Relaxed structures: Bi2Te2S on BiOBr

In the stack, the two sheets are strained by up to about 3% to share a cell.

The stack (Bi60Br30O30S15Te30), relaxed in r2SCAN+rVV10:
165
Lattice="12.5294 0 0 6.2647 18.4314 0 0 0 30.3524" pbc="T T F"
Br 8.144 0.614 7.019
Br 11.902 1.841 7.019
Br 3.129 3.072 7.02
Br 6.891 4.3 7.02
Br 10.649 5.53 7.02
Br 14.406 6.758 7.02
Br 5.64 7.987 7.019
Br 9.398 9.215 7.019
Br 13.155 10.445 7.02
Br 4.387 11.674 7.019
Br 8.145 12.901 7.019
Br 11.904 14.131 7.021
Br 15.663 15.36 7.02
Br 6.888 16.589 7.018
Br 10.65 17.816 7.019
Bi 1.877 0.613 8.605
Bi 5.638 1.842 8.604
Bi 9.398 3.07 8.604
Bi 13.155 4.3 8.604
Bi 4.385 5.529 8.604
Bi 8.143 6.76 8.604
Bi 11.901 7.988 8.605
Bi 3.134 9.218 8.605
Bi 6.89 10.447 8.606
Bi 10.648 11.674 8.606
Bi 14.411 12.903 8.606
Bi 5.639 14.13 8.607
Bi 9.394 15.359 8.606
Bi 13.157 16.587 8.605
Bi 16.917 17.814 8.605
O 3.758 1.227 9.838
O 7.518 2.459 9.842
O 11.273 3.685 9.843
O 2.504 4.915 9.835
O 6.268 6.145 9.84
O 10.024 7.372 9.845
O 13.782 8.603 9.839
O 5.015 9.832 9.838
O 8.771 11.058 9.845
O 12.529 12.288 9.844
O 16.289 13.519 9.842
O 7.518 14.744 9.843
O 11.276 15.972 9.842
O 15.035 17.203 9.844
O 18.791 18.429 9.841
O 6.264 0 9.859
O 10.02 1.227 9.86
O 1.25 2.454 9.855
O 5.012 3.687 9.855
O 8.771 4.916 9.86
O 12.528 6.143 9.858
O 3.76 7.375 9.854
O 7.522 8.603 9.858
O 11.277 9.831 9.861
O 15.035 11.061 9.858
O 6.265 12.289 9.859
O 10.025 13.515 9.861
O 13.782 14.746 9.862
O 17.539 15.973 9.86
O 8.77 17.199 9.857
Bi 8.147 0.613 11.095
Bi 11.902 1.841 11.096
Bi 3.133 3.07 11.089
Bi 6.894 4.301 11.092
Bi 10.647 5.529 11.094
Bi 14.407 6.76 11.089
Bi 5.639 7.989 11.093
Bi 9.394 9.218 11.097
Bi 13.153 10.447 11.094
Bi 4.385 11.675 11.098
Bi 8.142 12.903 11.102
Bi 11.902 14.13 11.097
Bi 15.664 15.359 11.1
Bi 6.89 16.586 11.1
Bi 10.651 17.813 11.093
Br 4.381 5.544 12.639
Br 1.868 0.597 12.658
Br 5.614 1.855 12.662
Br 9.39 3.072 12.695
Br 13.165 4.278 12.655
Br 8.142 6.769 12.689
Br 11.923 7.973 12.678
Br 3.151 9.225 12.652
Br 6.894 10.458 12.685
Br 10.657 11.668 12.696
Br 14.422 12.906 12.685
Br 5.641 14.133 12.692
Br 9.385 15.35 12.684
Br 13.143 16.596 12.69
Br 16.91 17.81 12.693
Te 2.408 1.433 16.295
Te 6.588 1.412 16.293
Te 10.759 1.425 16.27
Te 4.489 5.092 16.31
Te 8.664 5.099 16.28
Te 12.839 5.118 16.3
Te 6.568 8.778 16.273
Te 10.743 8.794 16.281
Te 14.914 8.778 16.298
Te 4.481 12.466 16.263
Te 8.658 12.479 16.261
Te 12.831 12.473 16.276
Te 6.579 16.168 16.258
Te 10.758 16.169 16.278
Te 14.933 16.157 16.27
Bi 0.307 0.167 18.065
Bi 4.49 0.167 18.081
Bi 8.669 0.167 18.072
Bi 2.398 3.855 18.094
Bi 6.58 3.853 18.086
Bi 10.749 3.853 18.073
Bi 4.489 7.542 18.083
Bi 8.661 7.54 18.069
Bi 12.834 7.543 18.086
Bi 6.572 11.228 18.059
Bi 10.748 11.229 18.067
Bi 14.927 11.229 18.071
Bi 8.662 14.913 18.059
Bi 12.841 14.913 18.069
Bi 17.017 14.913 18.059
S 4.483 2.633 19.828
S 8.674 2.626 19.828
S 12.837 2.619 19.83
S 2.395 6.32 19.832
S 6.574 6.313 19.829
S 10.742 6.314 19.836
S 4.485 10.005 19.823
S 8.66 9.998 19.825
S 12.836 10.01 19.832
S 6.58 13.68 19.82
S 10.747 13.689 19.824
S 14.936 13.685 19.82
S 8.662 17.375 19.825
S 12.853 17.376 19.822
S 17.026 17.365 19.823
Bi 2.396 1.399 21.58
Bi 6.576 1.4 21.583
Bi 10.752 1.403 21.579
Bi 4.487 5.086 21.584
Bi 8.665 5.089 21.58
Bi 12.84 5.086 21.58
Bi 6.577 8.773 21.581
Bi 10.751 8.773 21.578
Bi 14.928 8.771 21.581
Bi 4.486 12.459 21.581
Bi 8.662 12.458 21.578
Bi 12.838 12.456 21.58
Bi 6.575 16.147 21.579
Bi 10.749 16.144 21.581
Bi 14.928 16.145 21.581
Te 0.311 0.15 23.371
Te 4.488 0.153 23.37
Te 8.662 0.152 23.371
Te 2.397 3.838 23.371
Te 6.573 3.837 23.371
Te 10.75 3.837 23.371
Te 4.485 7.525 23.372
Te 8.662 7.524 23.371
Te 12.839 7.524 23.37
Te 6.576 11.209 23.371
Te 10.752 11.211 23.371
Te 14.928 11.212 23.371
Te 8.665 14.897 23.37
Te 12.841 14.9 23.37
Te 17.017 14.898 23.371
